Relaxed structures from a DFT study of cyclo[CH2CH2CH2CH2CH2CH2CH2CH2] adsorbed on Si-terminated PtSi(011) (axes b < a < c)

They can include metastable forms and reference structures, such as a clean host or a free molecule. Learned potentials proposed many of the starting structures, and made any amorphous part.

A slab (C8H16Pt48Si48), relaxed in rev-vdW-DF2 with the first 48 atoms held:
120
Lattice="13.2958 0 0 -5.9615 11.8844 0 0 0 27.5" pbc="T T F"
Si 6.135 1.099 6
Si 12.101 1.52 6
Si 1.321 4.07 6
Si 7.286 4.491 6
Si -3.494 7.041 6
Si 2.472 7.462 6
Si 4.988 10.012 6
Si -2.342 10.433 6
Pt 3.877 0.831 6.859
Pt 8.06 2.352 6.859
Pt -0.938 3.802 6.859
Pt 3.245 5.323 6.859
Pt 7.544 6.773 6.859
Pt -1.569 8.294 6.859
Pt 2.729 9.744 6.859
Pt 6.912 11.265 6.859
Pt 10.164 0.376 7.21
Pt 1.167 1.826 7.21
Pt 5.35 3.347 7.21
Pt 9.648 4.797 7.21
Pt 0.535 6.318 7.21
Pt 4.834 7.768 7.21
Pt -4.279 9.289 7.21
Pt 0.019 10.739 7.21
Si 7.906 0.108 8.069
Si 10.422 2.658 8.069
Si 3.091 3.079 8.069
Si 5.607 5.629 8.069
Si -1.723 6.051 8.069
Si 0.793 8.601 8.069
Si 6.758 9.022 8.069
Si -4.021 11.572 8.069
Si 4.608 0.151 9.099
Si 7.124 2.701 9.099
Si -0.206 3.122 9.099
Si 2.31 5.672 9.099
Si 8.275 6.093 9.099
Si -2.505 8.643 9.099
Si 3.461 9.065 9.099
Si 5.977 11.615 9.099
Pt 0.567 0.984 9.958
Pt 4.866 2.433 9.958
Pt 9.049 3.955 9.958
Pt 0.051 5.405 9.958
Pt 4.234 6.926 9.958
Pt 8.533 8.376 9.958
Pt -0.58 9.897 9.958
Pt 3.719 11.347 9.958
Pt 6.953 0.473 10.267
Pt 11.175 1.97 10.266
Pt 2.139 3.445 10.264
Pt 6.361 4.941 10.267
Pt -2.677 6.417 10.266
Pt 1.547 7.913 10.267
Pt 5.806 9.387 10.267
Pt -3.268 10.884 10.266
Si 2.847 1.302 11.116
Si 8.944 1.64 11.122
Si -1.97 4.274 11.113
Si 4.129 4.613 11.12
Si 6.51 7.244 11.123
Si -0.685 7.583 11.12
Si 1.698 10.215 11.122
Si 7.796 10.554 11.122
Si -0.437 1.225 12.29
Si 5.536 1.645 12.286
Si 8.043 4.199 12.288
Si 0.719 4.617 12.287
Si 3.231 7.169 12.29
Si 9.196 7.59 12.289
Si -1.581 10.14 12.288
Si 4.386 10.56 12.29
Pt 1.547 2.429 13.038
Pt 5.719 3.955 13.049
Pt 10.023 5.403 13.045
Pt 0.904 6.927 13.049
Pt -3.908 9.898 13.049
Pt 0.4 11.341 13.049
Pt 10.532 0.984 13.052
Pt 5.211 8.372 13.051
Pt 3.58 0.427 13.194
Pt 7.835 1.905 13.2
Pt -1.242 3.399 13.186
Pt 3.02 4.875 13.197
Pt 7.241 6.372 13.202
Pt -1.796 7.849 13.197
Pt 2.43 9.342 13.201
Pt 6.688 10.817 13.202
Si 1.301 0.169 14.159
Si 3.816 2.717 14.154
Si 9.774 3.148 14.165
Si -1.007 5.694 14.15
Si 4.959 6.114 14.17
Si 7.48 8.664 14.17
Si 0.148 9.085 14.168
Si 2.668 11.633 14.167
H -0.111 2.279 16.019
H 0.889 4.199 16.007
H 11.622 1.616 16.436
H 2.018 1.776 16.486
H -1.795 3.974 16.664
C -0.785 2.104 16.878
H 3.215 3.933 16.89
C 1.143 4.482 17.046
H 1.474 5.533 16.985
H 0.039 0.171 17.274
C 2.23 2.128 17.515
C -1.222 3.451 17.455
C 2.348 3.658 17.519
C -0.137 1.106 17.839
H 3.227 1.725 17.758
C -0.113 4.405 17.939
H -0.56 5.41 18.017
H 11.356 3.284 18.278
C 1.193 1.527 18.486
H 2.609 3.983 18.544
H 12.438 0.846 18.635
H 1.623 0.631 18.963
H 0.193 4.144 18.965
H 1.01 2.236 19.309

A slab (C8H16Pt48Si48), relaxed in rev-vdW-DF2 with the first 48 atoms held:
120
Lattice="13.2958 0 0 -5.9615 11.8844 0 0 0 27.5" pbc="T T F"
Si 6.135 1.099 6
Si 12.101 1.52 6
Si 1.321 4.07 6
Si 7.286 4.491 6
Si -3.494 7.041 6
Si 2.472 7.462 6
Si 4.988 10.012 6
Si -2.342 10.433 6
Pt 3.877 0.831 6.859
Pt 8.06 2.352 6.859
Pt -0.938 3.802 6.859
Pt 3.245 5.323 6.859
Pt 7.544 6.773 6.859
Pt -1.569 8.294 6.859
Pt 2.729 9.744 6.859
Pt 6.912 11.265 6.859
Pt 10.164 0.376 7.21
Pt 1.167 1.826 7.21
Pt 5.35 3.347 7.21
Pt 9.648 4.797 7.21
Pt 0.535 6.318 7.21
Pt 4.834 7.768 7.21
Pt -4.279 9.289 7.21
Pt 0.019 10.739 7.21
Si 7.906 0.108 8.069
Si 10.422 2.658 8.069
Si 3.091 3.079 8.069
Si 5.607 5.629 8.069
Si -1.723 6.051 8.069
Si 0.793 8.601 8.069
Si 6.758 9.022 8.069
Si -4.021 11.572 8.069
Si 4.608 0.151 9.099
Si 7.124 2.701 9.099
Si -0.206 3.122 9.099
Si 2.31 5.672 9.099
Si 8.275 6.093 9.099
Si -2.505 8.643 9.099
Si 3.461 9.065 9.099
Si 5.977 11.615 9.099
Pt 0.567 0.984 9.958
Pt 4.866 2.433 9.958
Pt 9.049 3.955 9.958
Pt 0.051 5.405 9.958
Pt 4.234 6.926 9.958
Pt 8.533 8.376 9.958
Pt -0.58 9.897 9.958
Pt 3.719 11.347 9.958
Pt 6.953 0.474 10.266
Pt 11.175 1.971 10.267
Pt 2.138 3.445 10.266
Pt 6.361 4.942 10.267
Pt -2.676 6.415 10.266
Pt 1.547 7.912 10.266
Pt 5.806 9.387 10.267
Pt -3.268 10.885 10.263
Si 2.844 1.303 11.12
Si 8.944 1.641 11.122
Si -1.97 4.273 11.121
Si 4.13 4.61 11.123
Si 6.512 7.244 11.123
Si -0.686 7.583 11.114
Si 1.701 10.215 11.117
Si 7.794 10.556 11.118
Si -0.436 1.228 12.289
Si 5.533 1.647 12.29
Si 8.047 4.198 12.29
Si 0.722 4.615 12.289
Si 3.238 7.166 12.289
Si 9.2 7.586 12.29
Si -1.586 10.143 12.285
Si 4.389 10.56 12.289
Pt 10.533 0.985 13.049
Pt 5.722 3.955 13.049
Pt 0.911 6.925 13.044
Pt -3.911 9.899 13.033
Pt 0.4 11.342 13.045
Pt 1.546 2.43 13.051
Pt 10.029 5.399 13.052
Pt 5.216 8.371 13.051
Pt 3.576 0.431 13.197
Pt 7.835 1.902 13.202
Pt -1.236 3.4 13.199
Pt 3.024 4.873 13.203
Pt 7.247 6.371 13.203
Pt -1.792 7.843 13.191
Pt 2.437 9.341 13.194
Pt 6.688 10.818 13.2
Si 0.158 9.08 14.133
Si 1.292 0.174 14.163
Si 3.817 2.72 14.171
Si 9.777 3.144 14.165
Si -0.996 5.69 14.168
Si 4.966 6.114 14.167
Si 7.483 8.665 14.169
Si 2.666 11.633 14.171
H -2.691 8.44 15.983
H -1.933 10.37 15.965
H -4.361 10.177 16.422
H 4.666 0.003 16.555
H -3.147 6.902 16.678
H -0.668 7.448 16.829
C -2.785 7.909 16.948
H 0.275 9.954 16.862
C -1.669 10.905 16.894
H 2.61 0.224 17.53
C -4.078 10.104 17.491
C -1.404 7.741 17.605
C -0.509 10.195 17.608
H 8.477 8.111 17.651
C -2.941 11.106 17.742
C -3.851 8.618 17.807
H -4.963 10.444 18.056
H -1.459 6.882 18.297
H -0.044 10.912 18.307
C -0.853 8.93 18.396
H -2.68 11.117 18.815
H -3.622 8.49 18.88
H 0.062 8.596 18.914
H -1.563 9.188 19.201

A slab (C8H16Pt48Si48), relaxed in rev-vdW-DF2 with the first 48 atoms held:
120
Lattice="13.2958 0 0 -5.9615 11.8844 0 0 0 27.5" pbc="T T F"
Si 6.135 1.099 6
Si 12.101 1.52 6
Si 1.321 4.07 6
Si 7.286 4.491 6
Si -3.494 7.041 6
Si 2.472 7.462 6
Si 4.988 10.012 6
Si -2.342 10.433 6
Pt 3.877 0.831 6.859
Pt 8.06 2.352 6.859
Pt -0.938 3.802 6.859
Pt 3.245 5.323 6.859
Pt 7.544 6.773 6.859
Pt -1.569 8.294 6.859
Pt 2.729 9.744 6.859
Pt 6.912 11.265 6.859
Pt 10.164 0.376 7.21
Pt 1.167 1.826 7.21
Pt 5.35 3.347 7.21
Pt 9.648 4.797 7.21
Pt 0.535 6.318 7.21
Pt 4.834 7.768 7.21
Pt -4.279 9.289 7.21
Pt 0.019 10.739 7.21
Si 7.906 0.108 8.069
Si 10.422 2.658 8.069
Si 3.091 3.079 8.069
Si 5.607 5.629 8.069
Si -1.723 6.051 8.069
Si 0.793 8.601 8.069
Si 6.758 9.022 8.069
Si -4.021 11.572 8.069
Si 4.608 0.151 9.099
Si 7.124 2.701 9.099
Si -0.206 3.122 9.099
Si 2.31 5.672 9.099
Si 8.275 6.093 9.099
Si -2.505 8.643 9.099
Si 3.461 9.065 9.099
Si 5.977 11.615 9.099
Pt 0.567 0.984 9.958
Pt 4.866 2.433 9.958
Pt 9.049 3.955 9.958
Pt 0.051 5.405 9.958
Pt 4.234 6.926 9.958
Pt 8.533 8.376 9.958
Pt -0.58 9.897 9.958
Pt 3.719 11.347 9.958
Pt 6.952 0.475 10.267
Pt 11.175 1.971 10.267
Pt 2.138 3.443 10.265
Pt 6.361 4.941 10.266
Pt -2.675 6.416 10.266
Pt 1.546 7.914 10.264
Pt 5.806 9.387 10.265
Pt -3.267 10.885 10.267
Si 2.845 1.303 11.123
Si 8.944 1.64 11.123
Si -1.969 4.273 11.121
Si 4.128 4.611 11.114
Si 6.518 7.244 11.113
Si -0.688 7.586 11.12
Si 1.696 10.217 11.121
Si 7.796 10.555 11.123
Si -0.434 1.228 12.289
Si 5.535 1.647 12.291
Si 8.053 4.196 12.289
Si 0.719 4.618 12.29
Si 3.223 7.176 12.28
Si 9.205 7.593 12.288
Si -1.581 10.144 12.291
Si 4.385 10.562 12.29
Pt 10.537 0.985 13.048
Pt 5.726 3.955 13.045
Pt 10.032 5.403 13.05
Pt 0.902 6.93 13.038
Pt 5.214 8.374 13.043
Pt -3.909 9.902 13.049
Pt 1.546 2.432 13.054
Pt 0.399 11.345 13.054
Pt 3.579 0.434 13.202
Pt 7.838 1.904 13.203
Pt -1.235 3.401 13.2
Pt 3.022 4.873 13.194
Pt 7.256 6.374 13.191
Pt -1.793 7.85 13.201
Pt 2.426 9.346 13.199
Pt 6.688 10.816 13.203
Si 4.973 6.114 14.102
Si 1.295 0.175 14.165
Si 3.815 2.723 14.179
Si 9.78 3.145 14.168
Si -0.999 5.695 14.165
Si 7.485 8.664 14.175
Si 0.143 9.088 14.172
Si 2.67 11.636 14.169
H 3.027 7.936 15.95
H 2.571 5.826 16.08
H 1.214 4.806 16.496
H 0.479 7.057 16.535
H 4.746 5.919 16.671
H 3.208 9.433 16.84
C 1.923 5.536 16.928
H 5.303 8.334 16.907
C 3.154 8.339 16.973
C 1.122 6.756 17.384
H 3.208 3.923 17.492
C 4.51 7.895 17.541
C 4.793 6.393 17.676
C 1.918 7.999 17.83
H 1.222 8.854 17.81
C 2.759 4.808 17.982
H 5.846 6.286 17.988
H 0.428 6.461 18.192
H 4.632 8.357 18.538
C 3.891 5.608 18.647
H 2.09 4.411 18.767
H 2.225 7.901 18.883
H 4.509 4.892 19.213
H 3.478 6.299 19.399

A slab (C8H16Pt48Si48), relaxed in rev-vdW-DF2 with the first 48 atoms held:
120
Lattice="13.2958 0 0 -5.9615 11.8844 0 0 0 27.5" pbc="T T F"
Si 6.135 1.099 6
Si 12.101 1.52 6
Si 1.321 4.07 6
Si 7.286 4.491 6
Si -3.494 7.041 6
Si 2.472 7.462 6
Si 4.988 10.012 6
Si -2.342 10.433 6
Pt 3.877 0.831 6.859
Pt 8.06 2.352 6.859
Pt -0.938 3.802 6.859
Pt 3.245 5.323 6.859
Pt 7.544 6.773 6.859
Pt -1.569 8.294 6.859
Pt 2.729 9.744 6.859
Pt 6.912 11.265 6.859
Pt 10.164 0.376 7.21
Pt 1.167 1.826 7.21
Pt 5.35 3.347 7.21
Pt 9.648 4.797 7.21
Pt 0.535 6.318 7.21
Pt 4.834 7.768 7.21
Pt -4.279 9.289 7.21
Pt 0.019 10.739 7.21
Si 7.906 0.108 8.069
Si 10.422 2.658 8.069
Si 3.091 3.079 8.069
Si 5.607 5.629 8.069
Si -1.723 6.051 8.069
Si 0.793 8.601 8.069
Si 6.758 9.022 8.069
Si -4.021 11.572 8.069
Si 4.608 0.151 9.099
Si 7.124 2.701 9.099
Si -0.206 3.122 9.099
Si 2.31 5.672 9.099
Si 8.275 6.093 9.099
Si -2.505 8.643 9.099
Si 3.461 9.065 9.099
Si 5.977 11.615 9.099
Pt 0.567 0.984 9.958
Pt 4.866 2.433 9.958
Pt 9.049 3.955 9.958
Pt 0.051 5.405 9.958
Pt 4.234 6.926 9.958
Pt 8.533 8.376 9.958
Pt -0.58 9.897 9.958
Pt 3.719 11.347 9.958
Pt 6.953 0.473 10.267
Pt 11.175 1.97 10.266
Pt 2.14 3.445 10.264
Pt 6.361 4.941 10.267
Pt -2.677 6.416 10.266
Pt 1.546 7.912 10.267
Pt 5.806 9.387 10.267
Pt -3.268 10.884 10.266
Si 2.846 1.302 11.117
Si 8.944 1.641 11.121
Si -1.969 4.274 11.113
Si 4.129 4.613 11.12
Si 6.511 7.244 11.122
Si -0.686 7.584 11.119
Si 1.698 10.215 11.121
Si 7.796 10.555 11.122
Si -0.436 1.226 12.292
Si 5.535 1.646 12.287
Si 8.043 4.2 12.289
Si 0.719 4.618 12.288
Si 3.231 7.17 12.29
Si 9.196 7.592 12.29
Si -1.582 10.143 12.288
Si 4.386 10.561 12.29
Pt 1.547 2.431 13.04
Pt 5.719 3.957 13.049
Pt 10.023 5.405 13.044
Pt 0.904 6.93 13.048
Pt 5.211 8.372 13.049
Pt -3.91 9.901 13.049
Pt 0.4 11.343 13.048
Pt 10.532 0.986 13.05
Pt 3.578 0.429 13.196
Pt 7.835 1.906 13.2
Pt -1.242 3.4 13.187
Pt 3.02 4.877 13.198
Pt 7.241 6.374 13.202
Pt -1.797 7.851 13.197
Pt 2.43 9.343 13.201
Pt 6.687 10.818 13.201
Si -1.008 5.696 14.146
Si 1.298 0.172 14.166
Si 3.816 2.719 14.155
Si 9.774 3.149 14.165
Si 4.959 6.116 14.171
Si 7.48 8.665 14.168
Si 0.148 9.087 14.168
Si 2.669 11.635 14.166
H 0.849 4.304 16.012
H -0.168 2.39 16.063
H 11.569 1.744 16.522
H 1.965 1.883 16.491
H -1.826 4.105 16.722
C -0.826 2.231 16.938
H 3.189 4.036 16.855
C 1.124 4.598 17.043
H 1.459 5.647 16.963
H -0.008 0.297 17.34
C 2.202 2.242 17.512
C -1.242 3.588 17.508
C 2.332 3.771 17.502
H 3.201 1.833 17.738
C -0.164 1.24 17.898
C -0.117 4.54 17.96
H -0.556 5.548 18.034
H 11.352 3.435 18.346
C 1.182 1.659 18.511
H 2.613 4.102 18.52
H 12.426 0.996 18.712
H 1.615 0.766 18.99
H 0.206 4.29 18.983
H 1.021 2.379 19.329

A slab (C8H16Pt48Si48), relaxed in rev-vdW-DF2 with the first 48 atoms held:
120
Lattice="13.2958 0 0 -5.9615 11.8844 0 0 0 27.5" pbc="T T F"
Si 6.135 1.099 6
Si 12.101 1.52 6
Si 1.321 4.07 6
Si 7.286 4.491 6
Si -3.494 7.041 6
Si 2.472 7.462 6
Si 4.988 10.012 6
Si -2.342 10.433 6
Pt 3.877 0.831 6.859
Pt 8.06 2.352 6.859
Pt -0.938 3.802 6.859
Pt 3.245 5.323 6.859
Pt 7.544 6.773 6.859
Pt -1.569 8.294 6.859
Pt 2.729 9.744 6.859
Pt 6.912 11.265 6.859
Pt 10.164 0.376 7.21
Pt 1.167 1.826 7.21
Pt 5.35 3.347 7.21
Pt 9.648 4.797 7.21
Pt 0.535 6.318 7.21
Pt 4.834 7.768 7.21
Pt -4.279 9.289 7.21
Pt 0.019 10.739 7.21
Si 7.906 0.108 8.069
Si 10.422 2.658 8.069
Si 3.091 3.079 8.069
Si 5.607 5.629 8.069
Si -1.723 6.051 8.069
Si 0.793 8.601 8.069
Si 6.758 9.022 8.069
Si -4.021 11.572 8.069
Si 4.608 0.151 9.099
Si 7.124 2.701 9.099
Si -0.206 3.122 9.099
Si 2.31 5.672 9.099
Si 8.275 6.093 9.099
Si -2.505 8.643 9.099
Si 3.461 9.065 9.099
Si 5.977 11.615 9.099
Pt 0.567 0.984 9.958
Pt 4.866 2.433 9.958
Pt 9.049 3.955 9.958
Pt 0.051 5.405 9.958
Pt 4.234 6.926 9.958
Pt 8.533 8.376 9.958
Pt -0.58 9.897 9.958
Pt 3.719 11.347 9.958
Pt 6.954 0.474 10.264
Pt 11.176 1.97 10.267
Pt 2.137 3.445 10.266
Pt 6.361 4.941 10.267
Pt -2.676 6.416 10.267
Pt 1.546 7.913 10.266
Pt 5.806 9.387 10.267
Pt -3.268 10.884 10.266
Si 2.844 1.303 11.114
Si 8.944 1.642 11.119
Si -1.971 4.273 11.123
Si 4.129 4.611 11.12
Si 6.512 7.244 11.122
Si -0.686 7.583 11.122
Si 1.7 10.215 11.115
Si 7.798 10.553 11.122
Si -0.437 1.228 12.289
Si 5.534 1.646 12.287
Si 8.046 4.198 12.29
Si 0.716 4.618 12.289
Si 3.234 7.168 12.288
Si 9.201 7.588 12.29
Si -1.584 10.138 12.29
Si 4.391 10.557 12.285
Pt 10.534 0.984 13.049
Pt 1.543 2.431 13.046
Pt 5.719 3.956 13.049
Pt 0.907 6.926 13.048
Pt 5.216 8.37 13.05
Pt 0.401 11.342 13.038
Pt 10.026 5.4 13.051
Pt -3.91 9.897 13.053
Pt 3.574 0.427 13.187
Pt 7.835 1.904 13.196
Pt -1.24 3.401 13.202
Pt 3.019 4.877 13.198
Pt 7.245 6.37 13.201
Pt -1.794 7.845 13.202
Pt 2.434 9.339 13.193
Pt 6.689 10.817 13.2
Si 1.294 0.176 14.166
Si 3.809 2.722 14.153
Si 9.774 3.142 14.17
Si -1.001 5.692 14.169
Si 4.963 6.113 14.168
Si 7.484 8.662 14.168
Si 0.154 9.081 14.157
Si 2.67 11.629 14.15
H 5.76 1.137 15.975
H -1.221 11.121 16.032
H -2.79 10.483 16.463
H 0.907 10.599 16.513
H 3.071 0.959 16.645
H 8.085 0.87 16.867
H 6.36 2.489 16.918
C -1.897 10.97 16.895
C 6.018 1.443 17.006
H -1.092 9.038 17.33
C 3.642 0.448 17.445
C 7.214 0.619 17.501
C 1.12 10.974 17.534
H 2.112 10.568 17.789
C 4.762 1.403 17.903
C -1.259 9.986 17.876
H 4.326 2.414 17.954
H 2.927 0.305 18.275
H 7.478 0.966 18.518
C 0.074 10.408 18.515
H -1.982 9.75 18.677
H 5.066 1.167 18.935
H 0.493 9.519 19.015
H -0.103 11.139 19.32
